Relaxed structures from a DFT study of interstitial Si near the interface of SiO2 on Si3N4

They can include metastable forms and reference structures, such as a clean host or a free molecule. Learned potentials proposed many of the starting structures, and made any amorphous part.

A periodic cell (H11N81O75Si98), relaxed in r2SCAN:
265
Lattice="11.3 0 0 0 11.3 0 0.0291 0.0511 25.4063" pbc="T T T"
O 6.27 10.078 0.145
Si 6.817 8.554 0.248
Si 3.158 9.677 0.323
O 10.43 10.502 0.275
O 9.018 5.776 0.372
N 1.766 6.449 0.362
N 10.671 7.799 0.414
Si 9.533 2.133 0.659
O 4.916 5.874 0.744
N 4.137 8.315 0.819
N 1.613 9.24 0.879
Si 6.061 4.762 1.004
Si 1.155 1.953 1.073
N 8.159 2.952 1.132
N 3.714 11.079 1.109
O 10.932 2.977 1.192
Si 3.445 3.799 1.271
Si 5.438 10.823 1.276
Si 9.976 6.57 1.417
O 2.611 2.424 1.511
N 6.171 0.965 1.563
N 5.052 3.463 1.649
N 9.203 0.778 1.785
N 6.581 7.886 1.828
Si 10.573 11.014 1.829
Si 7.679 1.481 2.016
N 11.202 5.496 2.042
Si 1.532 6.107 1.995
N 0.64 0.762 2.126
N 2.669 4.881 2.327
N 7.071 5.207 2.336
Si 4.985 8.34 2.385
Si 1.279 9.152 2.585
Si 5.441 2.098 2.67
Si 7.921 3.781 2.651
Si 10.894 3.963 2.657
N 10.938 9.702 2.842
N 5.169 9.982 2.805
Si 7.368 6.826 2.924
N 9.119 7.055 2.885
Si 3.724 10.951 2.913
N 1.49 7.506 3.048
H 10.229 8.992 2.981
N 7.011 2.465 3.341
N 0.898 3.197 3.432
N 9.42 3.722 3.436
H 3.715 6.709 3.476
N 2.347 10.127 3.545
N 4.265 1.213 3.612
N 4.389 7.426 3.711
Si 0.728 1.514 3.785
Si 2.263 4.173 3.843
H 9.686 1.551 3.903
N 10.471 1.156 4.389
Si 9.686 6.829 4.542
N 6.839 7.066 4.558
Si 1.451 7.02 4.742
N 2.274 5.568 4.756
N 1.951 1.071 4.905
N 3.363 3.473 4.939
N 11.191 6.514 5.042
Si 3.512 1.824 5.109
H 7.511 2.472 5.173
Si 9.307 3.853 5.203
Si 5.26 7.131 5.181
Si 1.911 10.639 5.178
N 8.779 5.465 5.272
N 10.899 3.929 5.742
N 0.339 10.377 5.739
Si 10.293 0.274 5.8
N 9.057 7.879 5.797
N 8.2 2.715 5.895
Si 3.307 4.931 5.944
Si 7.828 6.681 5.936
N 4.863 5.618 5.995
H 0.083 3.129 6.113
N 2.087 7.732 6.138
N 3.132 10.151 6.287
N 8.927 10.695 6.309
N 5.15 8.253 6.541
H 5.594 10.682 6.491
Si 11.137 5.494 6.574
N 4.192 1.55 6.673
Si 3.442 8.501 6.854
Si 9.261 9.088 6.933
Si 4.313 11.157 7.009
N 10.764 0.931 7.276
N 2.549 5.109 7.45
Si 5.771 5.266 7.449
N 7.02 6.512 7.402
Si 7.538 2.566 7.497
Si 0.359 10.683 7.451
N 6.081 3.552 7.587
Si 1.708 6.693 7.634
N 7.728 9.202 7.847
Si 8.011 10.946 7.789
N 6.848 0.942 7.91
Si 6.383 8.135 7.864
N 10.773 9.294 7.998
Si 4.69 2.579 8.101
N 1.624 0.302 8.185
N 0.531 3.331 8.239
N 3.142 7.643 8.322
Si 0.522 1.636 8.388
Si 10.187 4.195 8.379
N 8.965 2.9 8.48
Si 1.998 4.088 8.679
N 4.242 10.922 8.736
N 3.242 3.014 8.909
N 4.957 5.546 8.909
N 0.664 6.982 9.118
Si 5.712 0.444 9.25
N 8.942 11.306 9.186
Si 4.289 7.031 9.44
Si 0.273 8.618 9.365
N 5.628 8.177 9.456
Si 2.607 11.039 9.464
Si 9.433 1.631 9.584
N 5.161 1.932 9.741
H 5.465 5.103 9.67
N 10.228 4.906 9.935
N 1.719 9.615 9.898
N 11.124 1.423 9.975
N 1.768 4.832 10.235
Si 0.323 5.795 10.349
N 6.534 10.703 10.284
Si 3.612 2.326 10.464
N 2.451 1.032 10.727
H 9.736 4.468 10.703
Si 8.11 11.278 10.671
Si 5.918 9.186 10.825
N 8.473 1.69 10.993
N 10.936 8.747 10.959
N 3.908 6.549 11.065
H 8.855 7.072 11.167
Si 0.684 0.939 11.375
Si 2.995 5.071 11.396
Si 1.21 9.28 11.504
N 3.731 3.518 11.75
Si 10.04 7.59 11.854
O 7.095 8.809 11.926
N 4.527 9.242 11.912
N 11.249 6.321 11.979
N 8.748 10.845 12.227
Si 3.817 7.71 12.33
N 0.963 10.752 12.305
Si 9.121 1.255 12.5
N 2.101 8.102 12.46
N 10.819 1.682 12.605
O 2.326 5.485 12.839
O 5.658 4.812 12.951
Si 1.247 6.687 13.015
Si 7.485 10.011 12.994
N 6.133 11.14 13.041
Si 4.588 3.602 13.281
Si 4.653 10.316 13.311
N 9.674 8.248 13.394
O 3.299 11.191 13.538
O 5.472 2.318 13.634
H 10.243 9.064 13.598
O 8.098 1.702 13.705
N 4.7 7.124 13.783
Si 1.732 10.82 13.818
Si 6.054 6.036 13.934
O 7.502 6.829 13.931
Si 6.562 1.211 13.979
Si 0.159 1.967 14.138
O 1.262 3.14 14.18
O 0.944 0.641 14.647
O 0.927 6.939 14.593
Si 8.451 8.027 14.557
O 3.665 3.8 14.654
O 1.55 9.514 14.731
N 7.613 9.529 14.656
N 4.891 9.619 14.902
O 10.313 2.297 15.213
O 6.234 5.217 15.339
Si 4.568 7.994 15.268
Si 2.298 3.343 15.422
O 6.436 0.602 15.496
Si 1.59 8.107 15.507
Si 6.323 10.262 15.631
O 3.11 7.737 15.903
O 9.113 7.845 16.022
O 2.46 1.926 16.261
O 5.681 7.457 16.359
O 1.556 4.406 16.457
Si 6.362 6.017 16.731
Si 10.266 2.063 16.802
O 10.523 5.832 16.814
O 0.836 8.291 16.916
O 8.767 1.618 17.142
Si 9.324 6.823 17.247
O 6.174 10.007 17.242
O 0.095 1.013 17.264
Si 1.702 0.95 17.37
Si 0.241 4.715 17.391
O 7.855 6.12 17.365
O 1.979 10.628 17.512
O 10.612 3.416 17.589
O 5.5 5.167 17.769
Si 1.217 9.313 18.123
O 4.691 2.822 18.406
Si 7.989 1.811 18.533
O 7.295 3.276 18.626
Si 5.835 10.804 18.612
O 6.843 0.733 18.708
O 2.258 1.623 18.744
Si 5.816 3.937 18.75
O 9.706 7.517 18.679
O 11.083 9.761 18.747
O 4.38 0.198 18.779
O 0.647 5.169 18.88
Si 3.821 1.676 19.149
O 2.077 8.449 19.228
Si 9.987 8.867 19.54
O 9.077 1.464 19.679
O 8.557 9.575 19.788
O 6.021 9.85 19.919
O 5.716 4.621 20.206
O 3.806 6.573 20.225
Si 0.71 5.012 20.48
Si 2.479 7.492 20.489
O 3.88 2.123 20.707
O 1.779 3.826 20.767
Si 7.349 9.841 20.848
O 1.288 6.466 20.955
O 10.621 8.754 21.043
Si 4.803 5.612 21.092
Si 8.939 0.985 21.216
O 10.578 4.601 21.205
Si 3.084 3.252 21.536
O 7.635 11.329 21.483
O 10.2 0.069 21.652
O 2.855 8.469 21.74
O 8.88 2.427 21.97
O 3.945 4.553 21.986
O 5.774 6.52 21.987
O 7.233 8.717 22.015
Si 10.802 9.951 22.142
Si 9.965 3.581 22.349
O 1.07 10.268 22.428
O 11.225 2.706 22.836
O 2.597 2.489 22.867
Si 6.783 7.402 22.872
Si 2.143 9.191 22.982
O 8.089 6.52 23.295
O 10.054 9.389 23.463
Si 1.282 2.994 23.619
O 9.29 4.316 23.636
O 1.329 4.662 23.732
O 1.229 8.117 23.799
O 3.6 6.544 23.971
O 3.181 9.798 24.082
Si 8.309 5.349 24.406
N 6.054 7.748 24.385
Si 2.464 5.508 24.555
H 9.806 1.777 24.692
O 1.16 1.989 24.894
O 6.875 4.771 24.953
Si 9.897 9.173 25.046
O 3.265 4.223 25.135
Si 4.636 7.14 25.104
O 8.39 8.781 25.346
Si 1.03 7.954 25.391

A periodic cell (H11N81O75Si98, charge +1, net moment 1 μB), relaxed in r2SCAN:
265
Lattice="11.3 0 0 0 11.3 0 0.0291 0.0511 25.4063" pbc="T T T"
O 6.282 10.07 0.163
Si 6.822 8.544 0.267
Si 3.159 9.678 0.324
O 10.43 10.502 0.259
O 9.025 5.761 0.375
N 1.775 6.46 0.376
N 10.675 7.803 0.421
Si 9.538 2.133 0.65
O 4.911 5.879 0.747
N 4.143 8.32 0.84
N 1.612 9.249 0.879
Si 6.048 4.757 0.973
Si 1.149 1.967 1.073
N 8.153 2.937 1.11
N 3.714 11.083 1.11
O 10.918 2.993 1.204
Si 3.438 3.805 1.271
Si 5.434 10.818 1.277
Si 9.987 6.564 1.404
O 2.6 2.435 1.525
N 6.161 0.963 1.556
N 5.047 3.462 1.636
N 9.205 0.777 1.79
Si 10.579 11.013 1.805
N 6.587 7.887 1.864
Si 7.672 1.471 1.998
Si 1.552 6.129 2.011
N 0.625 0.78 2.131
N 11.216 5.517 2.058
N 2.681 4.891 2.338
N 7.065 5.193 2.3
Si 4.99 8.349 2.405
Si 7.906 3.77 2.613
Si 1.283 9.167 2.581
Si 5.436 2.102 2.657
Si 10.886 3.986 2.657
N 10.936 9.713 2.838
N 5.165 9.993 2.82
Si 7.37 6.783 2.915
N 9.12 7.027 2.893
H 10.228 8.993 2.923
Si 3.722 10.969 2.91
N 1.523 7.535 3.069
N 7.01 2.462 3.324
N 0.886 3.224 3.443
N 9.387 3.784 3.428
H 3.788 6.678 3.499
N 2.343 10.15 3.539
N 4.252 1.24 3.612
N 4.432 7.421 3.748
H 9.681 1.298 3.756
Si 0.714 1.536 3.786
Si 2.255 4.199 3.852
N 10.45 1.203 4.401
Si 9.744 6.918 4.52
N 6.886 6.853 4.588
N 2.305 5.613 4.741
Si 1.489 7.058 4.77
N 1.933 1.087 4.91
N 3.303 3.489 4.998
Si 3.495 1.839 5.113
N 11.233 6.572 5.055
H 7.458 2.43 5.168
Si 9.305 3.742 5.177
Si 5.301 7.073 5.207
Si 1.913 10.655 5.165
N 9.042 5.467 5.503
N 10.878 3.848 5.726
N 0.342 10.365 5.722
Si 10.292 0.276 5.789
N 9.037 7.917 5.762
N 8.141 2.702 5.884
Si 3.251 4.963 5.971
Si 7.893 6.644 5.974
H 0.143 3.132 6.146
N 4.82 5.612 6.066
N 2.1 7.737 6.221
N 3.162 10.158 6.252
N 8.919 10.709 6.301
Si 10.747 5.441 6.461
N 5.208 8.245 6.528
H 5.613 10.684 6.472
N 4.197 1.553 6.665
Si 3.511 8.538 6.841
Si 9.266 9.109 6.92
Si 4.336 11.166 6.992
N 10.772 0.924 7.261
N 2.339 5.199 7.423
N 7.044 6.489 7.418
Si 0.366 10.682 7.428
Si 7.526 2.544 7.509
Si 5.783 5.249 7.477
N 6.084 3.543 7.601
Si 1.882 6.836 7.771
N 7.752 9.196 7.846
Si 8.013 10.944 7.798
N 6.839 0.927 7.916
Si 6.425 8.123 7.878
N 10.764 9.307 7.978
Si 4.679 2.578 8.086
N 1.633 0.294 8.162
N 0.515 3.297 8.253
Si 0.517 1.608 8.397
Si 10.183 4.126 8.367
N 3.261 7.716 8.364
N 8.955 2.852 8.487
Si 1.948 4.109 8.675
N 4.246 10.903 8.716
N 3.241 3.083 8.87
N 4.949 5.535 8.919
N 0.679 7.011 9.045
N 8.935 11.284 9.199
Si 5.702 0.435 9.253
Si 0.26 8.653 9.348
Si 2.61 11.039 9.448
Si 4.369 7.036 9.49
N 5.702 8.158 9.482
Si 9.424 1.602 9.601
N 5.124 1.925 9.711
H 5.372 5.011 9.679
N 10.222 4.945 9.87
N 1.713 9.618 9.878
N 11.114 1.388 9.973
N 1.755 4.864 10.221
Si 0.314 5.817 10.318
N 6.526 10.707 10.294
Si 3.591 2.349 10.436
H 9.668 4.586 10.636
N 2.441 1.048 10.691
Si 8.104 11.27 10.69
N 10.934 8.745 10.938
Si 5.939 9.188 10.85
N 8.465 1.682 11.003
N 3.92 6.547 11.077
H 8.843 7.085 11.15
Si 0.676 0.935 11.379
Si 2.985 5.077 11.394
Si 1.214 9.279 11.492
N 3.723 3.527 11.728
Si 10.023 7.602 11.845
N 11.242 6.336 11.942
O 7.115 8.813 11.94
N 4.535 9.237 11.913
N 8.755 10.844 12.239
Si 3.821 7.711 12.344
N 0.977 10.749 12.291
N 2.098 8.095 12.435
Si 9.12 1.256 12.511
N 10.821 1.68 12.601
O 2.307 5.484 12.828
O 5.649 4.814 12.944
Si 1.235 6.691 13.001
Si 7.496 10.013 13.018
N 6.14 11.136 13.044
Si 4.583 3.6 13.273
Si 4.66 10.314 13.318
N 9.666 8.245 13.389
O 3.305 11.193 13.522
O 5.467 2.311 13.608
H 10.257 9.039 13.617
O 8.094 1.705 13.71
N 4.693 7.121 13.787
Si 1.742 10.819 13.813
Si 6.049 6.031 13.937
O 7.494 6.828 13.928
Si 6.558 1.212 13.982
Si 0.161 1.964 14.139
O 1.263 3.135 14.173
O 0.944 0.633 14.636
O 3.66 3.796 14.639
O 0.914 6.947 14.575
Si 8.446 8.019 14.563
O 1.566 9.504 14.711
N 7.615 9.526 14.672
N 4.89 9.615 14.903
O 10.311 2.289 15.209
O 6.229 5.211 15.338
Si 4.564 7.991 15.277
Si 2.297 3.339 15.42
O 6.426 0.602 15.497
Si 1.586 8.104 15.503
Si 6.319 10.261 15.643
O 3.104 7.725 15.9
O 9.123 7.836 16.017
O 2.459 1.921 16.254
O 1.559 4.406 16.448
O 5.681 7.452 16.358
Si 6.363 6.01 16.733
Si 10.265 2.059 16.802
O 10.531 5.831 16.813
O 0.828 8.299 16.906
O 8.764 1.618 17.141
Si 9.329 6.817 17.247
O 6.163 10.006 17.249
O 0.096 1.009 17.258
Si 1.703 0.95 17.372
Si 0.246 4.712 17.389
O 7.859 6.115 17.357
O 1.98 10.628 17.509
O 10.616 3.413 17.582
O 5.503 5.163 17.772
Si 1.214 9.314 18.119
O 4.692 2.823 18.417
Si 7.989 1.809 18.535
O 7.297 3.274 18.634
Si 5.83 10.805 18.621
O 6.843 0.729 18.707
O 2.257 1.628 18.742
O 9.706 7.516 18.678
O 11.08 9.761 18.744
O 4.377 0.199 18.789
Si 5.819 3.936 18.759
O 0.657 5.162 18.877
Si 3.818 1.678 19.157
O 2.076 8.446 19.22
Si 9.987 8.865 19.54
O 9.079 1.458 19.677
O 8.556 9.568 19.798
O 6.019 9.848 19.926
O 5.72 4.627 20.212
O 3.811 6.58 20.229
Si 0.712 5.013 20.477
Si 2.479 7.493 20.483
O 3.874 2.123 20.715
O 1.775 3.826 20.779
Si 7.346 9.843 20.853
O 1.289 6.467 20.952
O 10.63 8.754 21.041
Si 4.805 5.616 21.096
Si 8.937 0.984 21.214
O 10.576 4.604 21.2
Si 3.085 3.257 21.542
O 7.633 11.331 21.485
O 10.197 0.07 21.661
O 2.848 8.474 21.736
O 8.878 2.428 21.967
O 3.944 4.56 21.991
O 5.772 6.52 22.005
O 7.226 8.725 22.029
Si 10.798 9.95 22.141
Si 9.963 3.582 22.337
O 1.063 10.271 22.449
O 11.222 2.711 22.836
O 2.6 2.503 22.882
Si 6.783 7.407 22.878
Si 2.141 9.19 22.98
O 8.096 6.534 23.306
O 10.04 9.376 23.457
Si 1.277 3.007 23.616
O 9.291 4.315 23.632
O 1.318 4.675 23.743
O 1.227 8.113 23.802
O 3.596 6.557 23.977
O 3.186 9.784 24.087
Si 8.313 5.348 24.396
N 6.06 7.744 24.403
Si 2.46 5.518 24.556
H 9.828 1.763 24.691
O 1.148 2.006 24.899
O 6.875 4.769 24.936
Si 9.894 9.167 25.037
O 3.258 4.233 25.14
Si 4.633 7.149 25.109
Si 1.033 7.958 25.391
O 8.397 8.771 25.383

A periodic cell (H11N81O75Si98, charge +3, net moment 1 μB), relaxed in r2SCAN:
265
Lattice="11.3 0 0 0 11.3 0 0.0291 0.0511 25.4063" pbc="T T T"
Si 6.81 8.618 0.219
O 6.289 10.158 0.15
O 9.103 5.684 0.269
Si 3.17 9.732 0.305
O 10.395 10.552 0.29
N 1.696 6.441 0.387
N 10.675 7.857 0.354
Si 9.57 2.193 0.71
O 4.898 5.933 0.81
N 4.128 8.367 0.84
N 1.617 9.283 0.871
Si 1.244 1.859 1.067
Si 6.043 4.83 1.068
N 3.727 11.148 1.108
O 11.003 3.019 1.224
Si 9.944 6.618 1.246
N 8.262 3.057 1.285
Si 3.447 3.82 1.316
Si 5.464 10.907 1.282
N 6.217 1.039 1.646
O 2.6 2.454 1.621
N 5.052 3.52 1.738
N 6.588 7.977 1.824
Si 10.563 11.024 1.84
N 9.234 0.846 1.859
Si 1.55 6.174 2.027
Si 7.719 1.566 2.1
N 0.622 0.795 2.192
N 11.139 5.597 2.206
N 2.615 4.886 2.352
N 7.032 5.295 2.427
Si 4.996 8.415 2.383
Si 10.984 3.947 2.624
Si 1.293 9.208 2.571
Si 5.467 2.164 2.746
N 9.089 7.02 2.715
Si 7.926 3.904 2.752
N 5.182 10.055 2.809
Si 7.359 6.955 2.936
N 10.944 9.724 2.859
Si 3.741 11.013 2.912
N 1.53 7.568 3.069
H 10.267 8.995 3.055
N 7.061 2.553 3.433
H 3.783 6.758 3.524
N 2.367 10.175 3.532
N 0.842 3.263 3.636
N 9.537 4.036 3.572
N 4.272 1.274 3.655
N 4.478 7.462 3.734
H 9.676 1.275 3.841
Si 0.703 1.539 3.865
Si 2.266 4.206 3.884
Si 9.844 6.004 3.858
N 10.44 1.213 4.498
N 6.96 7.379 4.623
Si 1.417 7.058 4.734
N 2.251 5.627 4.755
N 1.946 1.089 4.947
N 11.084 6.533 4.876
N 3.324 3.515 5.022
Si 3.503 1.857 5.148
N 8.591 5.531 5.06
H 7.514 2.488 5.215
Si 5.337 7.217 5.215
Si 1.934 10.652 5.162
Si 9.134 3.986 5.414
N 0.379 10.312 5.74
Si 10.311 0.179 5.832
Si 7.922 6.797 5.946
N 8.168 2.739 5.974
Si 3.265 5.012 5.957
N 4.84 5.667 5.993
N 2.011 7.741 6.206
N 3.159 10.149 6.257
H 11.285 4.16 6.433
N 8.97 10.544 6.362
H 5.619 10.699 6.434
Si 10.658 6.408 6.529
N 10.346 4.523 6.647
N 9.356 7.496 6.618
N 5.158 8.282 6.593
N 4.199 1.546 6.69
Si 3.461 8.54 6.854
Si 4.349 11.15 6.995
N 10.796 0.846 7.299
Si 9.322 9.047 7.258
N 2.283 5.19 7.396
Si 5.768 5.261 7.425
N 7.001 6.489 7.356
Si 0.429 10.635 7.445
Si 7.496 2.51 7.574
N 6.083 3.541 7.608
Si 1.857 6.832 7.76
Si 7.982 10.909 7.807
N 6.834 0.905 7.919
Si 6.377 8.093 7.925
N 7.689 9.184 7.92
Si 4.69 2.558 8.105
N 10.843 9.334 8.115
N 1.685 0.225 8.19
N 0.591 3.187 8.232
Si 0.562 1.5 8.435
Si 10.286 3.827 8.357
N 3.215 7.699 8.355
N 8.975 2.754 8.508
Si 1.985 4.085 8.671
N 4.267 10.863 8.715
N 3.273 3.082 8.89
N 4.9 5.529 8.854
N 0.661 6.999 9.031
N 8.91 11.213 9.216
Si 5.698 0.393 9.28
Si 0.349 8.658 9.442
Si 4.324 7.005 9.496
N 5.658 8.112 9.516
Si 2.656 10.994 9.495
Si 9.44 1.495 9.649
H 5.287 4.967 9.607
N 10.236 4.957 9.601
N 5.136 1.894 9.716
N 11.133 1.321 9.996
N 1.789 9.57 9.957
H 9.373 4.981 10.13
N 1.72 4.814 10.207
Si 0.297 5.774 10.287
N 6.505 10.662 10.317
Si 3.607 2.32 10.458
N 2.46 1.019 10.699
Si 8.083 11.202 10.727
Si 5.908 9.144 10.888
N 8.467 1.613 11.022
N 10.986 8.724 10.998
N 3.876 6.49 11.071
H 8.865 7.112 11.064
Si 0.688 0.893 11.432
Si 2.955 5.02 11.409
Si 1.261 9.246 11.575
N 3.711 3.489 11.739
Si 10.019 7.582 11.845
N 11.202 6.271 11.895
O 7.1 8.76 11.949
N 4.503 9.186 11.937
N 1.011 10.725 12.335
N 8.745 10.779 12.264
Si 3.816 7.642 12.369
Si 9.116 1.194 12.546
N 2.092 8.015 12.466
N 10.818 1.627 12.624
O 2.249 5.407 12.825
O 5.652 4.751 12.944
Si 1.193 6.622 13.003
Si 7.479 9.949 13.048
N 6.128 11.073 13.058
Si 4.584 3.55 13.297
N 9.648 8.186 13.39
Si 4.644 10.263 13.354
O 5.456 2.247 13.604
H 10.24 8.976 13.631
O 3.306 11.164 13.571
O 8.082 1.641 13.731
N 4.693 7.049 13.785
Si 6.054 5.962 13.948
O 7.494 6.762 13.92
Si 1.746 10.788 13.879
Si 6.542 1.149 14.004
Si 0.158 1.926 14.169
O 1.289 3.066 14.164
O 0.855 6.894 14.565
Si 8.433 7.949 14.579
O 0.908 0.58 14.683
O 3.661 3.754 14.651
O 1.561 9.441 14.717
N 7.596 9.454 14.691
N 4.872 9.542 14.918
O 10.313 2.293 15.222
O 6.228 5.146 15.347
Si 4.548 7.914 15.283
Si 2.298 3.286 15.435
O 6.403 0.531 15.511
Si 1.562 8.034 15.505
Si 6.298 10.19 15.67
O 3.078 7.625 15.87
O 9.124 7.768 16.02
O 2.45 1.871 16.268
O 1.546 4.355 16.446
O 5.671 7.388 16.354
Si 6.354 5.948 16.745
Si 10.248 2.032 16.815
O 10.526 5.773 16.821
O 0.822 8.241 16.911
O 8.732 1.606 17.102
O 0.071 0.968 17.259
Si 9.322 6.753 17.259
O 6.129 9.937 17.267
Si 1.678 0.907 17.386
Si 0.243 4.662 17.404
O 7.848 6.06 17.365
O 1.96 10.585 17.503
O 10.615 3.367 17.622
O 5.477 5.12 17.781
Si 1.2 9.271 18.116
O 4.659 2.786 18.434
Si 7.956 1.772 18.499
O 7.267 3.233 18.63
Si 5.801 10.763 18.628
O 6.819 0.684 18.678
O 9.704 7.453 18.687
O 11.062 9.713 18.732
O 4.35 0.156 18.801
O 2.227 1.583 18.759
Si 5.792 3.894 18.769
O 0.673 5.129 18.884
Si 3.791 1.634 19.169
O 2.062 8.414 19.226
Si 9.977 8.813 19.532
O 9.067 1.412 19.619
O 8.543 9.507 19.785
O 6.003 9.819 19.938
O 5.707 4.588 20.226
O 3.795 6.534 20.215
Si 0.712 4.986 20.483
Si 2.476 7.46 20.479
O 3.853 2.08 20.731
O 1.754 3.787 20.813
Si 7.343 9.808 20.838
O 1.288 6.438 20.971
O 10.63 8.724 21.037
Si 4.783 5.58 21.093
Si 8.948 0.942 21.153
O 10.577 4.571 21.211
O 7.66 11.287 21.471
O 10.24 0.065 21.579
Si 3.077 3.222 21.55
O 2.882 8.441 21.732
O 8.886 2.377 21.915
O 3.925 4.532 22.007
O 5.719 6.502 22.023
O 7.218 8.702 22.029
Si 10.83 9.956 22.082
Si 9.94 3.536 22.311
O 1.096 10.265 22.398
O 2.596 2.474 22.903
O 11.182 2.686 22.906
Si 6.741 7.4 22.862
Si 2.176 9.2 22.945
O 8.034 6.504 23.305
O 10.075 9.456 23.437
Si 1.268 2.967 23.621
O 9.187 4.241 23.579
O 1.311 4.629 23.803
O 1.272 8.128 23.791
O 3.578 6.551 24.032
O 3.194 9.824 24.074
Si 8.266 5.3 24.352
N 6.033 7.783 24.396
Si 2.451 5.495 24.582
H 9.795 1.846 24.736
O 1.183 1.934 24.911
O 6.865 4.772 25.038
Si 9.886 9.235 24.996
Si 4.626 7.177 25.128
O 3.277 4.232 25.189
O 8.393 8.8 25.333
Si 1.044 7.99 25.365
